Relaxed structures from a DFT study of an O vacancy near the interface of amorphous HfO2 on amorphous In3GaZn2O8

They can include metastable forms and reference structures, such as a clean host or a free molecule. Learned potentials proposed many of the starting structures, and made any amorphous part.

A periodic cell (Ga10Hf40In30O159Zn20, charge +1, net moment 1 μB), relaxed in r2SCAN:
259
Lattice="11 0 0 0 11 0 0 0 26.6804" pbc="T T T"
O 4.249 5.642 0.273
In 1.632 9.305 0.29
O 4.868 0.018 0.465
Ga 0.856 4.047 0.734
O 3.407 8.277 0.687
In 9.621 1.788 0.949
O 10.546 5.384 0.884
Zn 4.974 1.894 1
O 0.398 7.792 1.131
O 6.95 5.323 1.381
O 7.457 9.666 1.427
Zn 6.924 7.464 1.505
O 8.865 7.33 1.551
In 9.621 9.372 1.809
O 0.52 2.619 1.911
O 0.704 10.242 1.936
O 1.943 5.006 1.995
In 4.774 9.54 1.967
In 3.66 6.43 2.11
Zn 7.217 0.395 2.28
In 8.847 5.266 2.281
In 1.742 0.998 2.43
O 3.512 2.16 2.406
Zn 5.937 4.095 2.441
Ga 0.728 6.419 2.387
O 9.229 0.391 2.494
O 6.332 2.221 2.484
O 9.069 3.203 2.725
O 5.329 7.619 2.731
O 3.099 10.401 3.051
O 2.121 7.289 3.27
Zn 3.022 3.786 3.362
O 4.605 4.996 3.469
O 5.794 10.672 3.517
O 10.504 5.851 3.642
Zn 4.351 0.927 3.789
In 1.554 9.163 3.813
Zn 7.708 2.415 3.942
O 10.284 9.055 3.9
In 10.911 3.511 3.982
O 7.875 5.62 4.205
O 0.629 1.346 4.282
In 9.928 0.095 4.561
In 5.746 6.579 4.661
In 9.228 7.35 4.687
O 7.261 8.09 4.832
O 7.985 0.684 4.942
O 1.824 3.876 4.858
In 6.632 9.93 5.343
O 3.49 1.38 5.412
O 7.014 3.087 5.647
O 9.746 3.681 5.669
O 3.85 6.884 5.746
Ga 8.043 4.653 5.84
O 1.857 9.117 5.871
In 1.536 1.395 6.233
In 2.586 5.254 6.252
O 6.288 5.484 6.346
O 4.732 9.711 6.361
O 10.725 0.096 6.534
O 9.853 7.999 6.558
Ga 3.404 8.421 6.643
Ga 4.226 0.438 6.829
Zn 5.46 3.582 6.846
In 7.609 1.447 6.955
Zn 0.297 9.207 7.005
O 7.467 10.368 7.218
O 5.539 1.567 7.4
O 8.761 5.37 7.439
O 3.779 4.178 7.517
O 0.965 5.589 7.46
In 10.512 4.037 7.692
O 2.701 0.405 7.834
Ga 9.098 7.114 7.94
O 0.827 2.357 7.967
O 9.051 2.335 8.104
Zn 6.436 6.03 8.155
O 2.978 8.104 8.465
In 10.314 0.601 8.574
O 6.336 4.048 8.782
O 7.501 7.597 8.758
O 0.522 9.767 8.902
Zn 1.359 6.697 9.007
In 7.016 9.717 9.112
O 10.351 7.047 9.293
Zn 5.382 1.317 9.397
Zn 2.085 2.086 9.416
In 2.633 9.994 9.449
In 4.334 4.448 9.556
O 4.885 10.4 9.617
O 7.248 1.165 9.718
O 9.067 10.037 9.745
In 7.998 3.349 9.777
O 10.017 4.269 9.821
O 5.313 6.389 9.767
O 3.978 2.452 9.923
O 2.658 5.645 10.189
Ga 10.507 8.797 10.295
O 10.426 1.233 10.534
In 3.715 7.401 10.605
O 2.287 0.538 10.771
Ga 9.766 5.934 10.804
O 1.262 7.888 10.764
In 6.964 7.083 11.035
O 6.565 9.106 11.141
O 1.64 3.026 11.216
O 7.971 5.278 11.173
In 8.526 0.569 11.252
O 9.126 7.68 11.367
In 10.6 3.065 11.624
O 3.455 9.156 11.625
Ga 5.078 10.134 11.585
O 8.487 2.697 11.792
Zn 0.733 0.387 11.852
In 3.559 1.958 11.972
O 4.033 4.097 12.111
In 2.038 4.879 12.083
O 10.82 9.689 12.103
O 10.852 5.267 12.198
O 5.415 0.887 12.26
O 5.263 6.845 12.49
In 1.385 8.354 12.809
Zn 8.093 4.258 12.903
O 8.02 10.669 13.009
In 9.123 8.794 13.142
O 10.832 1.516 13.187
Ga 4.977 5.18 13.211
O 2.262 6.497 13.471
O 2.647 1.014 13.634
O 5.178 9.853 13.702
O 6.414 4.191 13.752
O 1.23 3.926 13.957
O 10.693 7.57 13.955
Zn 5.805 8.024 13.998
O 7.673 7.705 14.092
Hf 6.371 0.39 14.185
O 9.246 4.646 14.413
Hf 0.065 5.654 14.386
Zn 3.378 10.369 14.403
Zn 9.823 0.735 14.709
Hf 1.215 2.071 14.689
O 2.244 8.785 14.76
O 4.339 5.319 14.987
O 5.219 1.941 15.072
O 8.123 0.35 15.367
Hf 3.121 6.955 15.398
O 0.527 10.986 15.433
Zn 8.272 6.708 15.569
O 10.458 2.442 15.711
Hf 5.856 3.918 15.696
O 4.864 8.004 15.723
O 1.523 5.815 15.974
O 5.882 10.771 16.213
O 2.506 2.438 16.255
O 7.53 2.774 16.27
O 10.01 5.97 16.294
Hf 9.255 3.884 16.384
O 6.941 5.448 16.409
O 3.169 10.717 16.402
Hf 1.363 9.746 16.685
Hf 4.366 1.257 16.812
O 7.589 7.902 17.094
Hf 7.811 0.875 17.257
Hf 5.807 8.948 17.262
O 4.822 3.473 17.388
O 2.489 7.802 17.369
O 10.813 8.281 17.36
O 0.078 4.111 17.676
Hf 0.61 6.43 17.674
O 9.504 10.635 17.668
Hf 1.932 3.294 17.944
O 8.493 4.555 18.21
O 5.975 1.295 18.294
O 9.196 2.003 18.29
Hf 9.032 8.767 18.325
Hf 6.984 5.975 18.407
O 5.231 7.276 18.394
O 7.247 10.045 18.529
O 1.313 10.627 18.522
O 3.38 1.916 18.658
O 4.603 9.78 18.764
O 2.208 5.133 18.858
O 0.865 2.065 19.128
Hf 10.431 0.481 19.305
Hf 3.579 8.112 19.297
Hf 5.218 2.982 19.39
Hf 9.925 3.613 19.423
O 10.584 5.902 19.488
O 8.238 7.152 19.49
O 5.831 4.928 19.697
O 1.61 7.61 19.898
O 10.126 9.291 19.935
Hf 2.521 0.663 20.061
Hf 6.294 0.045 20.163
O 6.805 2.307 20.505
O 4.546 1.084 20.717
O 9.799 1.931 20.72
O 8.599 4.503 20.685
Hf 1.332 5.629 20.657
O 2.872 9.712 20.718
O 0.645 0.11 21.018
O 4.063 3.628 20.957
O 8.066 10.863 21.011
O 0.324 3.959 21.076
Hf 9.247 6.335 21.136
O 4.308 7.387 21.154
Hf 0.712 9.028 21.243
O 2.24 1.922 21.68
O 5.913 9.698 21.726
Hf 4.566 5.357 21.768
O 0.084 6.899 21.932
Hf 7.54 3.413 22.013
Hf 0.261 2.06 22.115
O 8.023 7.595 22.096
O 2.498 5.8 22.254
O 6.448 5.164 22.44
Hf 4.015 9.215 22.419
Hf 7.999 9.578 22.529
Hf 4.092 2.169 22.604
O 10.119 9.347 22.736
O 1.994 8.594 22.833
O 8.93 5.304 23.033
O 3.902 0.1 23.054
O 6.181 2.284 23.169
O 8.925 2.56 23.268
O 4.13 4.128 23.416
O 0.538 0.645 23.689
Hf 1.421 6.871 23.737
O 0.471 3.215 23.801
Hf 7.417 6.555 23.852
O 8.54 10.87 24.174
O 7.244 8.565 24.269
O 4.133 8.986 24.51
O 3.334 1.963 24.596
Hf 9.775 4.189 24.555
Hf 10.448 10.17 24.606
Hf 7.502 1.68 24.679
O 2.942 6.284 24.837
O 6.109 0.157 24.887
O 0.031 5.867 24.867
O 5.751 6.003 24.888
Hf 4.096 0.041 25.126
O 0.583 8.426 25.187
Hf 1.151 1.809 25.272
O 7.993 3.541 25.387
Hf 3.816 4.235 25.412
O 8.514 6.164 25.49
Hf 4.472 7.359 25.78
Hf 7.301 9.846 26.028
O 2.282 0.071 26.052
O 9.29 9.095 26.148
O 10.774 0.51 26.156
O 10.582 3.072 26.178
O 2.135 3.501 26.209
O 5.304 3.187 26.26
Zn 6.708 4.684 26.268
Hf 10.121 7.096 26.313
O 7.912 0.95 26.591
O 6.035 8.311 26.614

A periodic cell (Ga10Hf40In30O159Zn20, charge +2), relaxed in r2SCAN:
259
Lattice="11 0 0 0 11 0 0 0 26.6804" pbc="T T T"
In 1.711 9.373 0.22
O 4.419 5.411 0.257
O 4.918 0.049 0.591
O 3.449 8.235 0.584
Ga 0.882 4.058 0.751
O 10.602 5.414 0.894
In 9.634 1.802 0.956
O 0.469 7.827 1.107
Zn 4.982 1.92 1.2
O 7.022 5.372 1.444
O 7.48 9.625 1.432
Zn 6.99 7.536 1.543
O 8.934 7.352 1.589
In 9.675 9.399 1.772
O 0.548 2.641 1.941
O 0.76 10.253 1.907
O 1.996 5.015 1.99
In 3.717 6.386 2.011
In 4.777 9.507 1.958
Zn 7.217 0.401 2.179
In 8.925 5.291 2.306
In 1.763 1.01 2.418
Ga 0.787 6.449 2.363
O 9.246 0.395 2.494
O 3.528 2.161 2.521
O 6.431 2.293 2.464
Zn 6.008 4.153 2.483
O 9.119 3.223 2.75
O 5.336 7.609 2.71
O 3.116 10.39 3.051
O 2.211 7.305 3.211
Zn 3.057 3.824 3.396
O 4.641 5.019 3.474
O 5.817 10.699 3.494
O 10.574 5.896 3.646
In 1.575 9.145 3.775
Zn 4.317 0.838 3.875
O 10.325 9.079 3.884
Zn 7.755 2.413 3.955
In 10.954 3.515 3.994
O 7.931 5.643 4.218
O 0.661 1.329 4.287
In 9.942 0.106 4.548
In 5.745 6.608 4.661
In 9.248 7.374 4.657
O 7.275 8.119 4.773
O 1.842 3.918 4.86
O 8.011 0.695 4.951
In 6.645 9.952 5.319
O 3.487 1.369 5.47
O 7.039 3.098 5.65
O 9.775 3.68 5.663
O 3.853 6.906 5.741
Ga 8.068 4.662 5.841
O 1.85 9.137 5.835
In 1.538 1.321 6.257
In 2.599 5.276 6.269
O 6.309 5.508 6.328
O 4.737 9.722 6.328
O 10.713 0.082 6.525
O 9.856 7.994 6.535
Ga 3.395 8.446 6.631
Zn 5.481 3.592 6.85
Ga 4.239 0.428 6.89
In 7.613 1.45 6.971
Zn 0.302 9.196 6.998
O 7.459 10.369 7.199
O 5.549 1.581 7.403
O 8.783 5.362 7.436
O 3.806 4.205 7.512
O 0.977 5.594 7.467
In 10.537 4.032 7.691
O 2.696 0.35 7.856
Ga 9.11 7.108 7.927
O 0.84 2.339 7.956
O 9.073 2.339 8.088
Zn 6.427 6.038 8.146
O 2.961 8.105 8.432
In 10.311 0.599 8.576
O 7.51 7.597 8.733
O 6.342 4.058 8.77
O 0.507 9.768 8.884
Zn 1.384 6.725 9.006
In 7.012 9.71 9.095
O 10.365 7.056 9.279
Zn 5.397 1.338 9.421
Zn 2.076 2.066 9.425
In 2.62 9.948 9.492
In 4.334 4.453 9.562
O 4.914 10.415 9.582
O 7.268 1.194 9.691
O 9.055 10.05 9.727
In 8.011 3.365 9.762
O 10.027 4.272 9.808
O 5.316 6.394 9.758
O 3.97 2.456 9.912
O 2.658 5.66 10.195
Ga 10.493 8.808 10.285
O 10.427 1.239 10.53
In 3.744 7.37 10.687
O 2.279 0.533 10.772
Ga 9.773 5.94 10.787
O 1.273 7.939 10.752
In 6.972 7.084 11.028
O 6.567 9.101 11.125
In 8.523 0.586 11.243
O 1.634 3.026 11.207
O 7.976 5.284 11.152
O 9.129 7.688 11.344
In 10.596 3.07 11.631
O 3.475 9.18 11.576
Ga 5.095 10.152 11.564
O 8.485 2.71 11.777
Zn 0.728 0.395 11.864
In 3.549 1.962 11.972
O 4.027 4.104 12.093
In 2.026 4.873 12.085
O 10.794 9.701 12.091
O 5.415 0.906 12.229
O 10.848 5.277 12.183
O 5.234 6.85 12.464
In 1.341 8.354 12.813
Zn 8.083 4.268 12.89
O 7.994 10.679 12.987
In 9.095 8.807 13.124
O 10.81 1.52 13.186
Ga 4.96 5.186 13.207
O 2.261 6.509 13.445
O 2.628 1.025 13.631
O 6.401 4.196 13.726
O 5.163 9.874 13.677
O 1.205 3.926 13.945
O 10.657 7.571 13.943
O 7.645 7.684 14.035
Zn 5.783 8.044 13.975
Hf 6.358 0.404 14.181
O 9.231 4.652 14.399
Hf 0.042 5.654 14.382
Zn 3.36 10.376 14.404
Zn 9.804 0.745 14.717
Hf 1.19 2.071 14.698
O 2.223 8.795 14.735
O 5.189 1.953 15.05
O 4.333 5.331 14.979
O 0.514 0.004 15.429
O 8.111 0.315 15.359
Hf 3.103 6.97 15.389
Zn 8.262 6.725 15.536
O 10.424 2.455 15.717
Hf 5.85 3.915 15.673
O 4.844 8.025 15.689
O 1.498 5.822 15.953
O 7.515 2.755 16.249
O 5.855 10.79 16.194
O 2.477 2.448 16.263
O 9.987 5.975 16.288
Hf 9.216 3.907 16.383
O 6.975 5.425 16.379
O 3.146 10.722 16.405
Hf 1.329 9.754 16.696
Hf 4.341 1.268 16.798
O 7.575 7.9 17.066
Hf 7.794 0.865 17.249
Hf 5.793 8.955 17.242
O 2.463 7.808 17.336
O 10.795 8.28 17.34
O 4.831 3.479 17.371
O 0.028 4.109 17.678
Hf 0.604 6.432 17.667
O 9.495 10.638 17.686
Hf 1.864 3.27 17.958
O 8.457 4.54 18.229
O 5.952 1.3 18.288
O 5.213 7.275 18.334
Hf 9.024 8.758 18.309
O 9.119 1.982 18.361
Hf 6.963 5.987 18.374
O 7.229 10.045 18.487
O 1.273 10.61 18.527
O 3.355 1.925 18.657
O 2.177 5.114 18.835
O 4.62 9.789 18.769
O 0.79 2.039 19.137
Hf 3.573 8.123 19.288
Hf 10.319 0.459 19.393
Hf 5.191 2.997 19.359
Hf 9.897 3.612 19.436
O 10.578 5.906 19.493
O 8.223 7.137 19.458
O 5.811 4.941 19.691
O 1.607 7.598 19.866
O 10.12 9.229 19.936
Hf 2.467 0.635 20.019
Hf 6.292 0.055 20.128
O 6.746 2.29 20.523
O 4.5 1.019 20.739
O 8.607 4.511 20.729
Hf 1.345 5.639 20.655
O 2.834 9.712 20.701
O 9.75 1.972 20.793
O 4.03 3.641 20.911
O 8.136 10.851 20.892
O 0.601 0.104 21.027
O 4.323 7.384 21.045
O 0.348 3.962 21.06
Hf 9.256 6.362 21.116
Hf 0.737 9.013 21.237
O 2.221 1.895 21.644
Hf 4.607 5.401 21.686
O 5.962 9.764 21.725
O 0.11 6.908 21.937
Hf 7.506 3.399 22.01
O 8.006 7.633 22.042
Hf 0.267 2.094 22.111
O 2.533 5.831 22.248
O 6.476 5.192 22.394
Hf 4.062 9.313 22.44
Hf 4.059 2.192 22.525
Hf 8.039 9.616 22.491
O 10.125 9.359 22.734
O 2.002 8.636 22.846
O 8.954 5.38 23.054
O 6.147 2.257 23.209
O 3.978 0.115 23.336
O 8.841 2.629 23.344
O 4.199 4.16 23.347
O 0.506 0.679 23.686
Hf 1.497 6.88 23.734
O 0.392 3.259 23.8
Hf 7.442 6.589 23.803
O 4.443 8.272 24.049
O 8.557 10.926 24.162
O 7.423 8.571 24.276
O 3.089 2.191 24.399
Hf 9.725 4.236 24.587
Hf 10.449 10.192 24.588
Hf 7.465 1.697 24.733
O 0.039 5.916 24.844
O 6.138 0.071 24.932
O 5.856 5.889 24.896
O 2.887 6.115 24.956
O 0.643 8.472 25.19
Hf 4.252 0.694 25.347
Hf 1.097 1.863 25.255
Hf 3.788 4.159 25.326
O 7.945 3.542 25.501
O 8.544 6.158 25.511
Hf 4.533 7.239 25.711
O 5.042 2.566 26.029
Hf 7.322 9.793 26.009
O 2.408 0.212 26.078
O 10.819 0.502 26.18
O 10.562 3.102 26.204
O 9.347 9.11 26.171
O 2.139 3.47 26.255
Zn 6.923 4.961 26.283
Hf 10.19 7.128 26.303
O 7.926 0.928 26.644
O 6.064 8.254 26.579

A periodic cell (Ga10Hf40In30O159Zn20, charge +2), relaxed in HSE06:
259
Lattice="11 0 0 0 11 0 0 0 26.6804" pbc="T T T"
O 4.24 5.699 0.281
In 1.624 9.328 0.278
O 4.839 0.059 0.486
Ga 0.857 4.066 0.732
O 3.401 8.325 0.681
In 9.637 1.805 0.941
O 10.557 5.416 0.895
Zn 4.951 1.919 1.032
O 0.385 7.84 1.136
O 6.987 5.356 1.377
O 7.47 9.699 1.421
Zn 6.923 7.491 1.503
O 8.867 7.362 1.569
In 9.608 9.402 1.79
O 0.538 2.649 1.934
O 0.7 10.279 1.93
O 1.951 5.05 1.96
In 4.762 9.572 1.957
In 3.656 6.484 2.107
Zn 7.201 0.435 2.244
In 8.861 5.294 2.294
In 1.732 1.027 2.449
Zn 5.937 4.134 2.39
Ga 0.719 6.437 2.364
O 9.231 0.424 2.484
O 3.504 2.165 2.459
O 6.364 2.272 2.472
O 9.102 3.241 2.744
O 5.317 7.664 2.73
O 3.075 10.417 3.03
O 2.104 7.327 3.233
Zn 3.03 3.845 3.315
O 4.624 5.043 3.431
O 5.773 10.708 3.505
O 10.497 5.91 3.631
In 1.511 9.185 3.733
Zn 4.286 0.895 3.847
Zn 7.711 2.453 3.944
O 10.248 9.097 3.881
In 10.933 3.527 3.996
O 7.897 5.65 4.223
O 0.627 1.337 4.304
In 9.902 0.126 4.533
In 5.739 6.603 4.657
In 9.209 7.381 4.66
O 1.825 4.004 4.777
O 7.249 8.123 4.797
O 7.972 0.699 4.931
In 6.608 9.949 5.313
O 3.436 1.327 5.478
O 7.035 3.113 5.664
O 9.767 3.69 5.657
O 3.807 6.913 5.669
O 1.81 9.245 5.768
Ga 8.06 4.672 5.85
In 2.579 5.277 6.243
In 1.507 1.17 6.273
O 6.305 5.539 6.34
O 4.713 9.72 6.303
O 10.649 0.046 6.51
O 9.862 7.924 6.537
Ga 3.337 8.467 6.536
Ga 4.224 0.414 6.893
In 7.596 1.446 6.947
Zn 5.486 3.61 6.872
Zn 0.281 9.167 6.984
O 7.417 10.376 7.192
O 5.535 1.582 7.379
O 3.816 4.269 7.502
O 8.788 5.314 7.456
O 0.994 5.527 7.494
In 10.549 3.984 7.676
O 2.708 0.301 7.9
O 0.828 2.266 7.936
Ga 9.134 7.045 7.942
O 9.061 2.308 8.067
Zn 6.365 6.055 8.17
O 2.829 8.111 8.276
In 10.282 0.579 8.566
O 7.523 7.562 8.736
O 6.322 4.087 8.797
O 0.459 9.769 8.864
Zn 1.459 6.732 8.992
In 7.012 9.665 9.073
O 10.391 7.028 9.294
Zn 5.398 1.33 9.392
Zn 2.116 1.949 9.375
In 4.297 4.473 9.547
In 2.6 9.805 9.523
O 4.983 10.4 9.567
O 7.265 1.265 9.713
In 8.005 3.365 9.744
O 9.021 10.043 9.729
O 10.024 4.239 9.795
O 5.266 6.416 9.832
O 3.974 2.465 9.896
O 2.655 5.671 10.261
Ga 10.487 8.804 10.269
O 10.412 1.192 10.524
O 1.303 8.043 10.725
O 2.307 0.456 10.754
Ga 9.791 5.909 10.782
In 6.998 7.061 10.979
In 3.779 7.207 11.107
O 6.614 9.073 11.135
In 8.495 0.582 11.228
O 1.644 2.971 11.204
O 8 5.273 11.156
O 9.15 7.665 11.342
Ga 5.143 10.134 11.519
In 10.605 3.028 11.567
O 3.551 9.157 11.566
Zn 0.736 0.38 11.838
O 8.513 2.703 11.765
In 3.562 1.923 11.93
O 4.035 4.074 12.117
In 2.029 4.8 12.109
O 10.79 9.691 12.113
O 5.42 0.871 12.231
O 10.864 5.235 12.18
O 5.396 6.778 12.553
In 1.324 8.334 12.802
Zn 8.059 4.221 12.883
O 8.021 10.686 12.987
In 9.109 8.796 13.099
O 10.866 1.535 13.176
O 2.586 6.609 13.214
Ga 4.971 5.12 13.254
O 2.667 1.03 13.613
O 5.203 9.856 13.71
O 6.404 4.131 13.775
O 10.7 7.498 13.883
O 1.254 3.966 13.969
Zn 5.863 8.049 14.022
Hf 6.381 0.391 14.181
O 7.728 7.774 14.159
O 9.185 4.618 14.423
Hf 10.968 5.59 14.37
Zn 3.386 10.37 14.371
Zn 9.839 0.766 14.704
Hf 1.238 2.069 14.681
O 2.226 8.784 14.709
O 4.335 5.308 15.007
O 5.225 1.924 15.092
Hf 3.15 6.991 15.349
O 0.553 0.015 15.437
O 8.132 0.381 15.352
Zn 8.255 6.71 15.61
O 10.483 2.479 15.683
Hf 5.857 3.902 15.726
O 4.878 8.007 15.727
O 1.489 5.918 15.85
O 5.916 10.773 16.232
O 2.511 2.426 16.261
O 7.521 2.769 16.302
O 9.994 5.942 16.284
Hf 9.245 3.863 16.415
O 6.932 5.44 16.435
O 3.187 10.7 16.376
Hf 1.381 9.754 16.683
Hf 4.378 1.24 16.826
O 7.591 7.893 17.133
Hf 7.813 0.866 17.255
O 2.493 7.806 17.34
Hf 5.816 8.954 17.282
O 4.813 3.449 17.399
O 10.812 8.273 17.357
Hf 0.621 6.421 17.623
O 0.108 4.124 17.665
O 9.5 10.636 17.675
Hf 1.956 3.289 17.948
O 8.512 4.568 18.226
O 5.99 1.293 18.314
O 9.233 2.022 18.251
Hf 9.045 8.77 18.344
Hf 6.992 5.984 18.425
O 5.24 7.286 18.41
O 7.252 10.043 18.547
O 1.326 10.638 18.509
O 3.394 1.91 18.666
O 2.209 5.154 18.825
O 4.597 9.783 18.755
O 0.89 2.075 19.131
Hf 10.459 0.495 19.285
Hf 3.587 8.117 19.303
Hf 5.228 2.978 19.403
Hf 9.948 3.623 19.423
O 10.6 5.918 19.48
O 8.252 7.159 19.511
O 5.845 4.919 19.691
O 1.629 7.628 19.903
O 10.143 9.32 19.935
Hf 2.535 0.672 20.072
Hf 6.304 0.054 20.179
O 6.808 2.315 20.525
Hf 1.337 5.652 20.634
O 4.555 1.094 20.728
O 9.825 1.934 20.698
O 8.625 4.502 20.697
O 2.881 9.721 20.722
O 0.664 0.124 21.008
O 4.083 3.638 20.975
O 8.06 10.876 21.037
O 0.344 3.971 21.063
Hf 9.26 6.338 21.137
O 4.305 7.395 21.162
Hf 0.724 9.042 21.243
O 2.254 1.931 21.689
O 5.919 9.696 21.732
Hf 4.556 5.367 21.792
O 0.096 6.912 21.923
Hf 7.535 3.44 22.021
Hf 0.276 2.074 22.103
O 8.046 7.601 22.111
O 2.491 5.802 22.249
O 6.447 5.191 22.447
Hf 4.023 9.231 22.419
Hf 8.01 9.582 22.536
Hf 4.101 2.181 22.617
O 10.129 9.363 22.743
O 2 8.603 22.834
O 8.928 5.311 23.039
O 3.921 0.116 23.066
O 6.19 2.305 23.191
O 8.919 2.58 23.268
O 4.134 4.141 23.435
O 0.537 0.665 23.685
Hf 1.428 6.88 23.727
O 0.462 3.221 23.803
Hf 7.426 6.569 23.852
O 8.546 10.875 24.186
O 7.261 8.577 24.278
O 4.144 9.006 24.505
O 3.34 1.973 24.608
Hf 9.778 4.206 24.556
Hf 10.462 10.189 24.603
Hf 7.52 1.693 24.676
O 2.955 6.309 24.832
O 6.118 0.181 24.92
O 0.038 5.885 24.869
O 5.762 6.033 24.902
Hf 4.102 0.055 25.132
O 0.585 8.443 25.191
Hf 1.161 1.828 25.262
O 8.001 3.55 25.392
Hf 3.811 4.277 25.428
O 8.53 6.177 25.488
Hf 4.479 7.391 25.78
O 2.276 0.071 26.032
Hf 7.321 9.863 26.02
O 10.784 0.539 26.155
O 10.591 3.097 26.197
O 2.136 3.516 26.212
O 9.31 9.119 26.161
O 5.275 3.256 26.334
Zn 6.723 4.709 26.262
Hf 10.127 7.115 26.314
O 7.934 0.974 26.596
O 6.03 8.356 26.624
